Relaxed point defects in SbSnHf4In4Nb2Pt6 (C2)

Each is one defect in a periodic cell, named by the atoms that it adds and removes. Nearby atoms may have rearranged, and its site needn't be the most stable one. Unless it was free, the lattice is the bulk crystal's, which may come from another functional.

One In vacancy (Hf12In11Nb6Pt18Sb3Sn3), relaxed in r2SCAN:
53
Lattice="-4.2676 3.1552 -8.4701 2.801 -6.3104 -8.4802 -9.8697 -3.1552 8.4904" pbc="T T T"
Sn -2.892 -3.099 -12.771
Nb -5.709 -3.082 -11.334
Pt -3.645 -4.679 -10.635
Hf -1.449 -3.215 -9.926
Pt 0.677 -4.781 -9.26
Pt -6.367 -1.598 -9.192
Hf -4.258 -6.29 -8.458
Sb -4.302 -3.139 -8.467
Hf -4.257 0.036 -8.493
Pt -2.16 -1.611 -7.798
Pt -9.23 -4.767 -7.734
In -7.046 -6.282 -7.081
Hf -0.069 -6.305 -7.105
In 0 -3.154 -7.101
Hf -7.158 -3.118 -7.001
In -7.067 0.022 -7.044
Pt -4.925 1.645 -6.362
Pt -4.929 -4.664 -6.337
In -2.819 -6.292 -5.675
In -9.97 -3.142 -5.654
In -2.828 0.008 -5.692
Nb -9.857 -6.33 -5.646
Nb -2.796 -3.136 -5.649
Pt -0.76 -4.706 -4.938
Pt -7.869 -1.543 -4.864
Hf -5.65 0.047 -4.269
Hf -5.605 -6.314 -4.24
Sn -5.668 -3.095 -4.219
Pt -3.436 -7.907 -3.565
Pt -10.59 -4.766 -3.573
Pt -3.509 -1.567 -3.59
In -8.471 -6.332 -2.857
Nb -8.555 -3.246 -2.882
Nb -1.46 0.004 -2.896
In -1.407 -3.122 -2.827
Pt -6.378 -4.715 -2.164
In -11.357 -3.17 -1.485
In -4.228 -6.335 -1.401
Hf -4.191 -3.175 -1.428
Hf -11.27 0.011 -1.418
In -4.286 -0.048 -1.447
Pt -9.155 -1.602 -0.815
Sb -7.038 -3.147 -0.072
Sb -7.073 -9.44 -0.018
Hf -7.074 -6.308 -0.034
Pt -4.98 -1.618 0.728
Hf -9.911 -3.132 1.309
Pt -7.737 -4.642 2.076
Nb -5.622 -3.136 2.814
Pt -10.58 -1.584 3.507
Hf -8.484 -6.25 4.207
Sn -8.449 -3.121 4.211
Pt -9.189 -4.646 6.333
